Relaxed surfaces of CaSrAg2As2 (P-3m1)

Miller indices refer to the conventional cell with roughly a = 4.5 Å, c = 8.0 Å. A slab's termination, or an adsorbate's site, needn't be the most stable one. Unless it was free, the lattice is the bulk crystal's, which may come from another functional.

A (10-11) slab (16 Ag, 16 As, 8 Ca and 8 Sr atoms), relaxed in r2SCAN+rVV10:
48
Lattice="8.9689 0 0 2.2422 8.8699 0 0 0 29.3663" pbc="T T F"
Ca 2.179 8.601 8.224
Ag 4.603 6.525 8.46
Ag 7.872 7.938 8.665
As 6.893 5.652 8.856
As 2.216 5.959 9.166
Sr 4.459 3.469 9.416
Sr 9.074 3.609 9.411
As 2.137 1.134 9.603
As 6.752 1.212 9.57
Ag 4.401 0.452 10.734
Ag 8.935 0.67 11.014
Ca 9.08 7.121 11.28
Ca 4.392 7.195 11.306
Ag 6.723 5.018 11.396
Ag 2.282 4.907 11.552
As 8.959 4.289 12.625
As 4.531 4.317 12.657
Sr 2.286 1.882 12.915
Sr 6.663 1.894 12.898
As 6.733 8.313 13.16
As 2.23 8.332 13.281
Ag 4.51 7.694 14.357
Ag 8.943 7.73 14.391
Ca 6.749 5.463 14.642
Ca 2.22 5.475 14.724
Ag 4.459 3.244 15.01
Ag 8.995 3.208 14.975
As 6.739 2.606 16.086
As 2.236 2.625 16.207
Sr 0.063 0.174 16.468
Sr 4.441 0.186 16.451
As 4.438 6.621 16.71
As 8.979 6.649 16.742
Ag 6.687 6.031 17.814
Ag 2.246 5.921 17.97
Ca 4.577 3.743 18.061
Ca 8.858 3.817 18.086
Ag 6.76 1.398 18.353
Ag 2.326 1.616 18.632
As 4.589 0.934 19.764
As 8.943 0.856 19.797
Sr 8.864 7.329 19.955
Sr 4.51 7.47 19.95
As 6.753 4.979 20.2
As 2.076 5.286 20.51
Ag 1.096 3 20.702
Ag 4.366 4.413 20.906
Ca 6.79 2.337 21.142

A (10-11) slab (8 Ag, 8 As, 4 Ca and 4 Sr atoms), relaxed in r2SCAN+rVV10 with the first 9 atoms held:
24
Lattice="4.4844 0 0 2.2422 8.8699 0 0 0 29.0027" pbc="T T F"
As 4.484 4.309 12.678
Sr 2.242 1.884 12.937
As 2.242 8.329 13.196
Ag 4.484 7.679 14.32
Ca 2.242 5.469 14.683
Ag 4.484 3.259 15.047
As 2.242 2.609 16.17
Sr 4.484 0.184 16.429
As 4.484 6.629 16.688
Ca 2.242 8.6 8.031
Ag 4.484 6.493 8.058
As 2.242 5.862 9.11
As 2.242 1.136 9.51
Sr 4.484 3.55 9.529
Ag 4.484 0.585 10.892
Ca 4.484 7.183 11.191
Ag 2.242 4.984 11.584
Ag 2.242 5.925 17.879
Ca 4.484 3.656 18.011
As 4.484 0.938 19.584
Sr 4.484 7.505 19.925
Ag 2.242 2.193 20.04
As 2.242 5.001 20.29
Ag 4.484 3.746 20.839

A (01-12) slab (10 Ag, 10 As, 5 Ca and 5 Sr atoms), relaxed in r2SCAN+rVV10:
30
Lattice="4.4844 0 0 0 11.1321 0 0 0 27.6872" pbc="T T F"
Ag 2.242 5.59 7.766
As 0 10.613 8.066
Ca 2.242 8.716 8.227
Sr 0 2.862 8.452
As 0 6.066 8.643
Ag 2.242 0.545 8.762
Ag 0 8.149 10.304
As 2.242 2.364 10.639
Ca 0 0.015 11.042
Sr 2.242 5.632 11.102
As 2.242 8.756 11.506
Ag 0 3.156 11.681
Ag 2.242 10.708 13.217
As 0 4.979 13.501
Ca 2.242 2.71 13.844
Sr 0 8.276 13.844
As 0 0.441 14.186
Ag 2.242 5.843 14.47
Ag 0 2.263 16.006
As 2.242 7.795 16.181
Ca 0 5.405 16.645
Sr 2.242 10.92 16.585
As 2.242 3.056 17.048
Ag 0 8.403 17.383
Ag 2.242 4.875 18.925
As 0 10.485 19.045
Sr 0 2.557 19.235
Ca 2.242 7.835 19.46
As 0 5.939 19.621
Ag 2.242 10.962 19.921

A (10-12) slab (10 Ag, 10 As, 5 Ca and 5 Sr atoms), relaxed in r2SCAN+rVV10:
30
Lattice="4.4844 0 0 0 11.1321 0 0 0 27.5574" pbc="T T F"
As 2.242 0.392 7.809
Ag 0 5.91 7.863
Sr 0 2.542 8.067
Ca 2.242 8.384 8.434
Ag 0 10.515 8.51
As 2.242 5.252 8.605
Ag 2.242 3.412 10.482
As 0 8.781 10.493
Sr 2.242 0.12 10.964
Ca 0 5.649 11.027
Ag 2.242 7.862 11.422
As 0 2.602 11.484
As 2.242 6.166 13.349
Ag 0 0.813 13.376
Ca 2.242 3.003 13.779
Sr 0 8.569 13.779
Ag 0 5.192 14.181
As 2.242 10.971 14.208
As 0 3.403 16.074
Ag 2.242 9.276 16.136
Ca 0 0.356 16.53
Sr 2.242 5.886 16.594
Ag 2.242 2.593 17.076
As 0 8.357 17.064
As 2.242 0.754 18.953
Ag 0 6.622 19.047
Ca 2.242 8.754 19.124
Sr 0 3.463 19.49
Ag 0 0.096 19.694
As 2.242 5.614 19.748

A (0001) slab (8 Ag, 8 As, 4 Ca and 4 Sr atoms), relaxed in r2SCAN+rVV10:
24
Lattice="4.4844 0 0 0 7.7673 0 0 0 31.349" pbc="T T F"
Ca 0 0.13 8.13
Ag 0 5.076 9.346
As 2.242 6.484 9.352
Ag 2.242 1.341 9.708
As 0 2.552 9.795
Sr 2.242 3.959 11.601
Sr 0 7.714 11.76
Ag 0 2.593 13.738
As 2.242 1.282 13.764
As 0 5.177 13.758
Ag 2.242 6.461 13.933
Ca 2.242 3.802 15.64
Ca 0 0.082 15.709
Ag 0 5.19 17.416
Ag 2.242 1.29 17.611
As 0 2.602 17.585
As 2.242 6.474 17.591
Sr 2.242 3.936 19.589
Sr 0 7.692 19.748
As 2.242 1.331 21.554
Ag 0 2.543 21.641
As 0 5.167 21.997
Ag 2.242 6.575 22.003
Ca 2.242 3.754 23.219

A (11-24) slab (14 Ag, 14 As, 7 Ca and 7 Sr atoms), relaxed in r2SCAN+rVV10:
42
Lattice="7.7673 0 0 0 12.0014 0 0 0 24.5873" pbc="T T F"
As 6.468 11.749 7.716
As 1.284 5.784 7.844
Sr 7.528 2.637 7.855
Ag 1.137 11.344 7.942
Ca 0.259 8.484 7.953
Ag 6.58 5.654 8.284
Ag 5.307 9.81 8.971
Ag 2.463 3.937 9.189
Sr 3.954 0.842 9.3
Ca 3.715 6.836 9.329
As 2.716 9.86 9.252
As 5.019 3.997 9.365
As 6.473 8.19 10.645
As 1.268 2.311 10.802
Ag 1.311 8.218 10.754
Sr 7.72 11.295 10.824
Ag 6.435 2.427 10.881
Ca 0.142 5.266 10.891
Ag 5.227 6.489 12.141
As 5.129 0.663 12.299
Ca 3.884 3.623 12.294
As 2.639 6.584 12.288
Sr 3.884 9.624 12.294
Ag 2.54 0.757 12.446
Ca 7.625 1.98 13.697
Ag 1.333 4.819 13.706
As 6.5 4.935 13.785
Sr 0.047 7.952 13.763
Ag 6.456 11.029 13.833
As 1.295 11.057 13.943
As 2.748 3.249 15.223
Ca 4.053 0.41 15.258
Sr 3.814 6.405 15.288
As 5.051 9.387 15.335
Ag 5.305 3.309 15.398
Ag 2.46 9.438 15.616
Ag 1.188 1.592 16.304
Ag 6.63 7.903 16.645
Ca 7.508 10.764 16.634
As 6.484 1.462 16.743
Sr 0.239 4.61 16.733
As 1.299 7.498 16.871
